Relaxed surfaces of Ta2Te3 (C2/m)

Miller indices refer to the conventional cell with roughly a = 14.2 Å, b = 3.5 Å, c = 12.1 Å, beta = 123.1°. A slab's termination, or an adsorbate's site, needn't be the most stable one. Unless it was free, the lattice is the bulk crystal's, which may come from another functional.

A (20-1) slab (8 Ta and 12 Te atoms), relaxed in LDA:
20
Lattice="3.4291 0 0 1.7145 10.1369 0 0 0 26.9485" pbc="T T F"
Te 3.429 7.494 7.47
Te 3.429 0.568 8.231
Te 1.715 3.93 8.268
Ta 1.715 6.544 9.422
Ta 3.429 9.034 9.774
Ta 1.715 1.85 10.104
Ta 3.429 4.349 10.394
Te 3.429 0.186 11.643
Te 3.429 6.923 11.551
Te 1.715 3.44 12.356
Te 1.715 7.827 14.593
Te 1.715 0.944 15.305
Te 3.429 4.344 15.398
Ta 3.429 6.918 16.555
Ta 1.715 9.417 16.845
Ta 3.429 2.233 17.175
Ta 1.715 4.723 17.526
Te 1.715 0.563 18.717
Te 1.715 7.337 18.68
Te 3.429 3.773 19.479

A (11-2) slab (20 Ta and 30 Te atoms), relaxed in LDA:
50
Lattice="7.3698 0 0 0.6784 11.3469 0 0 0 28.8498" pbc="T T F"
Te 1.102 8.472 6.235
Te 0.537 1.078 7.004
Te 1.906 4.806 7.078
Ta 0.776 10.069 8.297
Ta 0.93 6.88 8.425
Ta 7.266 4.195 8.743
Te 4.825 2.985 9.136
Te 5.824 6.633 9.344
Ta 6.995 1.361 9.503
Te 5.803 10.552 9.473
Te 1.53 3.094 10.532
Te 2.446 7.016 10.576
Te 2.055 10.684 10.562
Ta 7.457 8.518 10.809
Ta 7.545 5.457 11.253
Ta 6.294 2.836 11.687
Ta 7.01 11.127 12.061
Te 4.063 1.371 12.28
Te 5.05 5.265 12.408
Te 5.162 9.013 12.462
Te 1.14 9.145 13.415
Te 0.602 1.577 13.459
Te 1.615 5.507 13.602
Ta 6.68 7.019 13.803
Ta 6.735 4.021 14.231
Ta 5.492 1.299 14.619
Ta 6.225 9.649 15.047
Te 3.92 11.16 15.248
Te 4.255 3.743 15.391
Te 4.396 7.522 15.435
Te 7.177 0.055 16.442
Te 7.743 7.654 16.388
Te 0.794 3.949 16.57
Ta 5.896 5.54 16.789
Ta 5.933 2.484 17.163
Ta 5.361 11.21 17.596
Ta 5.449 8.149 18.04
Te 3.327 2.226 18.318
Te 3.481 5.984 18.287
Te 3.09 9.651 18.274
Ta 5.232 3.959 19.347
Te 7.103 6.115 19.377
Te 7.081 10.034 19.506
Te 7.402 2.335 19.714
Ta 4.961 1.125 20.107
Ta 4.605 9.787 20.425
Ta 4.759 6.598 20.553
Te 2.951 0.514 21.772
Te 4.321 4.242 21.846
Te 4.433 8.195 22.615

A (11-3) slab (20 Ta and 30 Te atoms), relaxed in LDA:
50
Lattice="7.3698 0 0 1.4762 13.1935 0 0 0 27.6069" pbc="T T F"
Te 2.337 7.191 7.001
Te 2.232 10.876 6.985
Te 6.073 0.938 8.191
Te 5.751 4.714 8.513
Ta 7.91 6.312 8.683
Ta 0.488 2.924 8.772
Ta 1.732 9.045 8.903
Te 2.159 0.837 9.198
Ta 1.651 12.007 9.305
Te 6.635 8.529 9.777
Te 2.28 4.689 9.921
Ta 7.148 1.213 10.865
Te 6.726 12.208 10.854
Te 3.241 8.515 10.993
Ta 7.107 4.122 11.103
Ta 0.966 6.836 11.333
Te 4.835 2.63 11.422
Ta 8.261 9.946 11.611
Te 2.744 12.12 11.836
Te 5.86 6.342 12.404
Te 1.424 2.567 12.622
Te 5.963 10.034 13.329
Ta 7.799 12.154 13.492
Te 2.411 6.307 13.602
Ta 6.297 2.069 13.71
Ta 7.526 4.708 13.897
Te 4.042 0.47 14.005
Ta 7.499 7.817 14.115
Te 1.966 9.937 14.278
Te 5.028 4.21 14.984
Te 0.593 0.435 15.203
Te 5.185 7.851 15.771
Ta 7.037 10.024 15.996
Te 1.618 4.147 16.185
Ta 6.963 13.135 16.274
Ta 6.715 2.655 16.504
Te 4.688 11.456 16.614
Ta 6.675 5.564 16.742
Te 1.203 7.763 16.753
Te 4.173 2.088 17.686
Te 1.294 11.441 17.83
Ta 6.278 7.964 18.302
Te 4.293 5.94 18.409
Ta 6.197 10.926 18.704
Ta 5.965 3.853 18.835
Ta 5.912 0.465 18.924
Te 0.701 2.063 19.094
Te 7.75 5.839 19.416
Te 5.697 9.094 20.622
Te 5.592 12.78 20.606

A (001) slab (8 Ta and 12 Te atoms), relaxed in LDA:
20
Lattice="3.4291 0 0 -1.7145 7.1676 0 0 0 34.5968" pbc="T T F"
Te 0 1.688 6.944
Ta 1.715 0.992 8.909
Te 0 5.645 9.794
Ta 0 0.353 11.095
Te 1.715 2.57 11.123
Ta 1.715 0.895 13.388
Te 1.715 5.902 13.512
Te 0 2.723 14.56
Ta 0 0.284 15.829
Te 0 5.497 16.965
Te 1.715 1.67 17.632
Ta 1.715 6.884 18.768
Te 1.715 4.444 20.037
Te 0 1.266 21.084
Ta 0 6.273 21.209
Te 0 4.598 23.474
Ta 1.715 6.815 23.501
Te 1.715 1.523 24.802
Ta 0 6.175 25.687
Te 1.715 5.479 27.652

A (31-4) slab (24 Ta and 36 Te atoms), relaxed in LDA:
60
Lattice="8.8222 0 0 4.5653 12.4662 0 0 0 28.1392" pbc="T T F"
Te 10.456 6.452 7.062
Te 9.628 2.882 7.246
Te 8.988 10.222 7.433
Te 4.942 1.476 7.504
Ta 7.25 2.606 8.299
Ta 10.944 11.799 8.495
Ta 8.917 5.03 8.775
Te 6.243 5.147 8.87
Ta 9.492 7.952 9.008
Te 11.841 9.453 9.494
Te 6.958 8.812 9.751
Te 2.706 0.047 10.026
Te 8.095 0.801 10.087
Ta 9.233 10.55 10.304
Ta 5.262 0.937 10.411
Ta 6.982 3.306 10.934
Ta 7.601 6.359 11.039
Te 4.26 3.515 11.197
Te 9.596 4.381 11.236
Te 9.775 8.075 11.746
Te 4.997 7.115 11.969
Te 5.29 10.816 12.31
Te 10.578 11.702 12.438
Ta 7.172 8.818 12.583
Ta 7.823 11.844 12.68
Ta 4.966 1.733 13.195
Ta 5.598 4.707 13.319
Te 2.234 1.878 13.487
Te 7.529 2.735 13.568
Te 7.771 6.408 13.913
Te 3.01 5.517 14.227
Te 12.074 9.19 14.571
Te 8.547 10.047 14.653
Ta 5.183 7.218 14.82
Ta 5.815 10.192 14.944
Ta 2.958 0.081 15.459
Ta 3.609 3.107 15.556
Te 0.203 0.223 15.701
Te 5.491 1.109 15.83
Te 5.784 4.81 16.17
Te 9.828 3.85 16.393
Te 10.007 7.544 16.903
Te 6.52 8.409 16.943
Ta 3.18 5.566 17.1
Ta 3.799 8.619 17.205
Ta 5.519 10.988 17.728
Ta 1.548 1.374 17.835
Te 11.509 11.124 18.052
Te 8.075 11.878 18.113
Te 3.823 3.113 18.388
Te 7.762 2.471 18.645
Ta 10.111 3.973 19.131
Te 4.538 6.778 19.269
Ta 10.686 6.895 19.365
Ta 8.659 0.126 19.644
Ta 3.531 9.319 19.84
Te 5.838 10.449 20.636
Te 1.793 1.703 20.706
Te 9.975 9.043 20.893
Te 9.147 5.473 21.077

A (110) slab (16 Ta and 24 Te atoms), relaxed in LDA:
40
Lattice="7.3698 0 0 -0.9171 10.2399 0 0 0 27.3894" pbc="T T F"
Te 6.806 0.325 6.794
Te 4.942 4.008 7.166
Ta 6.448 6.336 8.139
Te 0.653 4.155 8.609
Ta 6.065 2.099 8.689
Te 4.01 7.123 8.905
Ta 5.714 9.265 9.114
Te 0.699 7.981 9.499
Ta 5.46 4.65 9.881
Te 4.374 0.414 10.045
Te 0.417 1.065 10.645
Te 3.174 3.792 11.051
Ta 5.849 7.095 11.14
Ta 5.523 2.449 11.805
Te -0.138 4.69 11.921
Te 3.381 7.545 12.245
Ta 5.021 9.821 12.301
Ta 4.699 5.128 13.013
Te -0.023 8.468 12.97
Te 3.687 0.958 13.384
Te 7.064 1.556 14.005
Te 2.487 4.285 14.419
Ta 5.135 7.625 14.376
Ta 4.813 2.932 15.088
Te 6.453 5.208 15.144
Te 2.602 8.064 15.468
Ta 5.228 0.065 15.584
Ta 3.985 5.659 16.25
Te -0.71 8.961 16.338
Te 2.964 1.448 16.744
Te 6.377 2.1 17.344
Ta 4.374 8.103 17.509
Te 1.765 4.773 17.89
Ta 4.12 3.488 18.276
Te 5.824 5.63 18.485
Ta 4.686 0.414 18.7
Te 1.811 8.599 18.781
Ta 3.386 6.418 19.25
Te 4.892 8.745 20.224
Te 3.945 2.188 20.596
